Relaxed surfaces of GaAs4Al3 (P3m1)

Miller indices refer to the conventional cell with roughly a = 4.0 Å, c = 13.0 Å. A slab's termination, or an adsorbate's site, needn't be the most stable one. Unless it was free, the lattice is the bulk crystal's, which may come from another functional.

A (10-10) slab (9 Al, 12 As and 3 Ga atoms), relaxed in r2SCAN+rVV10 with the first 8 atoms held:
24
Lattice="3.9614 0 0 0 13.0179 0 0 0 21.9449" pbc="T T F"
Ga 0 0 10.401
As 0 2.438 10.401
Al 0 6.502 10.401
As 0 8.938 10.401
Al 1.981 3.249 11.544
As 1.981 5.686 11.544
Al 1.981 9.752 11.544
As 1.981 12.19 11.544
As 1.981 2.577 6.703
As 1.981 9.102 6.685
Ga 1.981 0.364 7.437
Al 1.981 6.894 7.441
Al 0 3.151 8.021
Al 0 9.657 8.011
As 0 5.658 8.057
As 0 12.158 8.073
As 1.981 2.404 13.881
Al 1.981 6.401 13.933
As 1.981 8.909 13.886
Ga 1.981 12.915 13.917
Al 0 3.632 14.5
Al 0 10.14 14.498
As 0 5.843 15.257
As 0 12.362 15.257

A (11-20) slab (18 Al, 24 As and 6 Ga atoms), relaxed in r2SCAN+rVV10:
48
Lattice="6.8613 0 0 0 13.0179 0 0 0 23.8435" pbc="T T F"
As 2.155 2.44 6.681
As 4.714 5.703 6.677
As 2.145 8.96 6.675
As 4.715 12.217 6.697
Ga 2.65 0.207 7.366
Al 4.205 3.466 7.358
Al 2.664 6.726 7.357
Al 4.196 9.972 7.365
Al 1.183 3.171 8.808
Al 5.682 6.423 8.809
Al 1.175 9.678 8.808
Ga 5.68 12.946 8.832
As 5.721 2.389 8.917
As 1.147 5.637 8.909
As 5.715 8.887 8.915
As 1.139 12.142 8.924
As 2.272 2.389 10.879
Al 4.583 3.184 10.95
As 4.592 5.637 10.882
Al 2.281 6.439 10.947
As 2.269 8.891 10.878
As 4.59 12.143 10.892
Ga 2.284 12.961 10.949
Al 4.582 9.689 10.951
Al 1.153 3.184 12.894
Al 5.711 6.439 12.896
Al 1.151 9.689 12.892
Ga 5.715 12.961 12.895
As 5.702 2.389 12.964
As 1.162 5.637 12.961
As 5.7 8.891 12.966
As 1.159 12.143 12.952
As 2.29 2.389 14.927
As 4.578 5.637 14.934
As 2.284 8.887 14.928
As 4.569 12.142 14.92
Al 4.613 3.171 15.036
Al 2.252 6.423 15.034
Al 4.606 9.678 15.035
Ga 2.25 12.946 15.012
Ga 6.081 0.207 16.477
Al 0.775 3.466 16.485
Al 6.095 6.726 16.486
Al 0.766 9.972 16.478
As 1.284 12.217 17.146
As 5.585 2.44 17.162
As 1.283 5.703 17.166
As 5.576 8.96 17.169

A (10-10) slab (15 Al, 20 As and 5 Ga atoms), relaxed in r2SCAN+rVV10 with the first 16 atoms held:
40
Lattice="3.9614 0 0 0 13.0179 0 0 0 28.8062" pbc="T T F"
Al 1.981 3.249 11.544
As 1.981 5.686 11.544
Al 1.981 9.752 11.544
As 1.981 12.19 11.544
Ga 1.981 0 13.831
As 1.981 2.438 13.831
Al 1.981 6.502 13.831
As 1.981 8.938 13.831
Al 0 3.249 14.975
As 0 5.686 14.975
Al 0 9.752 14.975
As 0 12.19 14.975
Ga 0 0 17.262
As 0 2.438 17.262
Al 0 6.502 17.262
As 0 8.938 17.262
As 1.981 9.121 6.644
As 1.981 2.593 6.662
Ga 1.981 0.391 7.431
Al 1.981 6.921 7.429
Al 0 3.174 7.976
Al 0 9.684 7.967
As 0 5.682 8.057
As 0 12.187 8.082
As 0 8.975 10.346
Ga 0 0.031 10.413
As 0 2.474 10.352
Al 0 6.528 10.399
Al 1.981 3.27 18.41
Al 1.981 9.774 18.406
As 1.981 12.223 18.447
As 1.981 5.72 18.458
As 1.981 2.429 20.746
As 1.981 8.934 20.749
Al 1.981 6.424 20.838
Ga 1.981 12.937 20.816
Al 0 3.659 21.377
Al 0 10.165 21.373
As 0 5.863 22.159
As 0 12.381 22.153
